Relaxed structures: Pm-3n V3Sn(100) on P63mc AlN(10-10)

3 cells of V3Sn(100) on 5 of AlN(10-10), with [010] along [0001]; the film is strained by +4.9% and +0.9% in the plane and −2.1% along its normal. The learned potential PET-MAD placed the film on the substrate, for up to three pairs of terminations. DFT then relaxed up to 6 Å on each side of the interface, with the rest of the substrate held and the rest of the film rigid, and the same atoms of each slab alone.

The strained slab of Pm-3n V3Sn(100) alone (15 Sn and 45 V atoms), relaxed in r2SCAN+rVV10:
60
Lattice="0 4.9718 0 -15.5079 0 0 0 0 24" pbc="T T F"
Sn -13.99 2.988 6.556
Sn -8.803 2.951 6.557
Sn -3.641 2.973 6.553
V -15.05 0.505 7.097
V -12.914 0.496 7.093
V -9.871 0.457 7.1
V -7.74 0.463 7.103
V -4.702 0.485 7.095
V -2.58 0.489 7.1
V -11.405 3.046 7.99
V -6.217 3.016 7.99
V -1.059 2.996 7.985
V -13.995 1.734 9.198
V -8.794 1.717 9.211
V -3.632 1.719 9.201
V -13.967 4.289 9.177
V -8.81 4.288 9.173
V -3.643 4.285 9.174
Sn -6.218 0.53 9.309
Sn -1.055 0.512 9.309
Sn -11.395 0.557 9.305
V -11.392 3.039 10.46
V -6.224 3.014 10.467
V -1.049 3.001 10.468
V -15.238 0.541 11.662
V -12.716 0.543 11.663
V -10.069 0.541 11.662
V -7.547 0.543 11.663
V -4.899 0.541 11.662
V -2.377 0.543 11.663
Sn -13.974 3.026 11.66
Sn -8.805 3.026 11.66
Sn -3.635 3.026 11.66
V -11.39 3.019 12.805
V -6.221 3.019 12.805
V -1.051 3.019 12.805
Sn -11.395 0.534 13.979
Sn -6.226 0.534 13.979
Sn -1.057 0.534 13.979
V -13.983 1.702 14.124
V -8.813 1.702 14.124
V -3.644 1.702 14.124
V -13.982 4.341 14.126
V -8.812 4.341 14.126
V -3.643 4.341 14.126
V -11.391 3.022 15.355
V -6.222 3.022 15.355
V -1.052 3.022 15.355
V -15.295 0.538 16.313
V -12.655 0.536 16.316
V -10.126 0.538 16.313
V -7.486 0.536 16.316
V -4.956 0.538 16.313
V -2.316 0.536 16.316
Sn -13.976 3.022 16.644
Sn -8.806 3.022 16.644
Sn -3.637 3.022 16.644
V -11.392 3.011 17.366
V -6.223 3.011 17.366
V -1.053 3.011 17.366

The interface (70 Al, 70 N, 15 Sn and 45 V atoms), relaxed in r2SCAN+rVV10:
200
Lattice="0 4.9718 0 -15.5079 0 0 0 0 43.2" pbc="T T F"
N -12.408 3.088 6.923
N -9.306 3.088 6.923
N -6.205 3.088 6.923
N -3.103 3.088 6.923
N -0.002 3.088 6.923
Al -12.409 4.838 7.12
Al -9.308 4.838 7.12
Al -6.206 4.838 7.12
Al -3.104 4.838 7.12
Al -0.003 4.838 7.12
Al -13.958 2.504 7.69
Al -10.856 2.504 7.69
Al -7.755 2.504 7.69
Al -4.653 2.504 7.69
Al -1.552 2.504 7.69
N -13.96 0.605 7.753
N -10.858 0.605 7.753
N -7.757 0.605 7.753
N -4.655 0.605 7.753
N -1.553 0.605 7.753
N -13.958 3.065 9.563
N -10.857 3.065 9.563
N -7.755 3.065 9.563
N -4.654 3.065 9.563
N -1.552 3.065 9.563
Al -13.958 4.949 9.599
Al -10.857 4.949 9.599
Al -7.755 4.949 9.599
Al -4.654 4.949 9.599
Al -1.552 4.949 9.599
N -12.408 0.586 10.449
N -9.306 0.586 10.449
N -6.205 0.586 10.449
N -3.103 0.586 10.449
N -0.002 0.586 10.449
Al -12.407 2.49 10.445
Al -9.306 2.49 10.445
Al -6.204 2.49 10.445
Al -3.103 2.49 10.445
Al -0.001 2.49 10.445
N -12.406 3.066 12.244
N -9.305 3.066 12.244
N -6.203 3.066 12.244
N -3.102 3.066 12.244
N 0 3.066 12.244
Al -12.406 4.963 12.244
Al -9.305 4.963 12.244
Al -6.203 4.963 12.244
Al -3.102 4.963 12.244
Al 0 4.963 12.244
N -13.957 0.58 13.139
N -10.855 0.58 13.139
N -7.754 0.58 13.139
N -4.652 0.58 13.139
N -1.551 0.58 13.139
Al -13.957 2.478 13.139
Al -10.855 2.478 13.139
Al -7.754 2.478 13.139
Al -4.652 2.478 13.139
Al -1.551 2.478 13.139
N -13.957 3.066 14.93
N -10.855 3.066 14.93
N -7.754 3.066 14.93
N -4.652 3.066 14.93
N -1.551 3.066 14.93
Al -13.957 4.963 14.93
Al -10.855 4.963 14.93
Al -7.754 4.963 14.93
Al -4.652 4.963 14.93
Al -1.551 4.963 14.93
N -12.406 0.58 15.825
N -9.305 0.58 15.825
N -6.203 0.58 15.825
N -3.102 0.58 15.825
N 0 0.58 15.825
Al -12.406 2.478 15.825
Al -9.305 2.478 15.825
Al -6.203 2.478 15.825
Al -3.102 2.478 15.825
Al 0 2.478 15.825
N -12.406 3.066 17.616
N -9.305 3.066 17.616
N -6.203 3.066 17.616
N -3.102 3.066 17.616
N 0 3.066 17.616
Al -12.406 4.963 17.616
Al -9.305 4.963 17.616
Al -6.203 4.963 17.616
Al -3.102 4.963 17.616
Al 0 4.963 17.616
N -13.957 0.58 18.511
N -10.855 0.58 18.511
N -7.754 0.58 18.511
N -4.652 0.58 18.511
N -1.551 0.58 18.511
Al -13.957 2.478 18.511
Al -10.855 2.478 18.511
Al -7.754 2.478 18.511
Al -4.652 2.478 18.511
Al -1.551 2.478 18.511
N -13.945 3.067 20.311
N -10.872 3.069 20.303
N -7.758 3.067 20.3
N -4.636 3.074 20.309
N -1.572 3.053 20.316
Al -13.968 4.963 20.295
Al -10.847 4.961 20.29
Al -7.768 4.964 20.295
Al -4.611 4.967 20.291
Al -1.574 4.958 20.332
N -6.179 0.612 21.101
N -12.397 0.601 21.167
N -9.318 0.563 21.201
N -0.003 0.568 21.182
Al -12.405 2.498 21.239
Al -9.321 2.455 21.175
Al -6.191 2.498 21.176
Al -0.002 2.458 21.18
N -3.119 0.566 21.288
Al -3.112 2.472 21.267
Al -6.146 0.032 22.829
Al -12.389 0.032 22.914
N -15.5 3.048 22.945
N -9.32 3.025 22.946
N -6.203 3.103 22.987
Al -9.302 4.905 23.021
Al 0.001 4.93 22.979
N -3.122 3.046 23.087
N -12.386 3.094 23.095
Al -3.145 4.952 23.163
N -7.695 0.524 23.71
N -13.928 0.562 23.826
Al -7.781 2.376 23.757
N -1.52 0.55 23.88
Al -1.494 2.436 23.89
N -10.845 0.545 23.963
N -4.782 0.576 24.03
Al -10.778 2.442 23.993
Al -14.015 2.489 23.977
Al -4.699 2.5 24.047
V -6.667 4.468 25.205
V -12.016 4.459 25.381
V -14.454 0.346 25.752
V -0.943 0.39 25.83
V -10.181 0.753 26.214
V -4.896 0.797 26.256
Sn -7.567 2.056 26.44
Sn -2.539 2.559 26.451
V -15.287 2.898 26.528
Sn -12.616 2.09 26.609
V -10.138 3.243 26.615
V -5.089 3.306 26.7
V -7.444 4.561 27.601
V -12.476 4.559 27.73
V -2.502 4.912 27.756
Sn -15.239 4.739 28.646
V -1.013 2.223 28.739
V -6.172 2.294 28.814
V -11.208 2.231 28.888
V -8.743 2.251 28.935
Sn -9.978 4.74 28.863
Sn -4.963 4.796 28.904
V -13.956 2.254 29.007
V -3.655 2.288 28.96
V -12.663 4.663 29.999
V -7.475 4.687 30.032
V -2.309 4.696 29.954
V -15.098 1.048 31.258
V -9.928 1.048 31.258
V -4.759 1.048 31.258
Sn -12.511 2.216 31.261
Sn -7.341 2.216 31.261
Sn -2.172 2.216 31.261
V -15.098 3.387 31.258
V -9.928 3.387 31.258
V -4.759 3.387 31.258
V -12.503 4.705 32.557
V -7.333 4.705 32.557
V -2.164 4.705 32.557
Sn -15.088 4.704 33.648
Sn -9.918 4.704 33.648
Sn -4.749 4.704 33.648
V -13.759 2.221 33.679
V -11.244 2.22 33.673
V -8.59 2.221 33.679
V -6.075 2.22 33.673
V -3.42 2.221 33.679
V -0.906 2.22 33.673
V -12.505 4.704 34.82
V -7.335 4.704 34.82
V -2.166 4.704 34.82
V -15.082 1.266 35.885
V -9.912 1.266 35.885
V -4.743 1.266 35.885
V -15.077 3.168 35.882
V -9.908 3.168 35.882
V -4.738 3.168 35.882
Sn -12.497 2.219 36.29
Sn -7.327 2.219 36.29
Sn -2.158 2.219 36.29

The strained slab of Pm-3n V3Sn(100) alone (15 Sn and 45 V atoms), relaxed in r2SCAN+rVV10:
60
Lattice="0 4.9718 0 -15.5079 0 0 0 0 24" pbc="T T F"
V -10.897 4.741 6.463
V -7.884 4.741 6.528
V -2.75 4.742 6.497
Sn -11.976 2.256 7.359
Sn -6.886 2.256 7.385
Sn -1.869 2.257 7.382
V -4.371 0.96 7.732
V -4.372 3.555 7.732
V -9.459 1.016 7.825
V -14.682 1.349 7.759
V -14.683 3.164 7.759
V -9.459 3.498 7.827
V -12.003 4.742 8.726
V -6.981 4.742 8.744
V -1.926 4.743 8.735
V -13.342 2.257 9.956
V -10.84 2.258 10.031
V -8.212 2.258 9.994
V -5.698 2.257 10.048
V -3.111 2.257 9.98
V -0.582 2.257 10.015
Sn -14.718 4.743 10.017
Sn -4.381 4.743 10.121
Sn -9.533 4.744 10.158
V -12.132 4.742 11.123
V -6.956 4.742 11.168
V -1.766 4.742 11.176
V -14.761 1.088 12.449
V -9.592 1.088 12.449
V -4.423 1.088 12.449
V -14.761 3.427 12.449
V -9.592 3.427 12.449
V -4.423 3.427 12.449
Sn -12.174 2.256 12.452
Sn -7.005 2.256 12.452
Sn -1.835 2.256 12.452
V -12.166 4.745 13.747
V -6.997 4.745 13.747
V -1.827 4.745 13.747
Sn -14.751 4.744 14.838
Sn -9.582 4.744 14.838
Sn -4.412 4.744 14.838
V -13.422 2.26 14.87
V -10.908 2.259 14.863
V -8.253 2.26 14.87
V -5.738 2.259 14.863
V -3.084 2.26 14.87
V -0.569 2.259 14.863
V -12.168 4.744 16.01
V -6.999 4.744 16.01
V -1.829 4.744 16.01
V -14.745 1.305 17.076
V -9.576 1.305 17.076
V -4.406 1.305 17.076
V -14.74 3.208 17.073
V -9.571 3.208 17.073
V -4.402 3.208 17.073
Sn -12.16 2.258 17.481
Sn -6.991 2.258 17.481
Sn -1.821 2.258 17.481
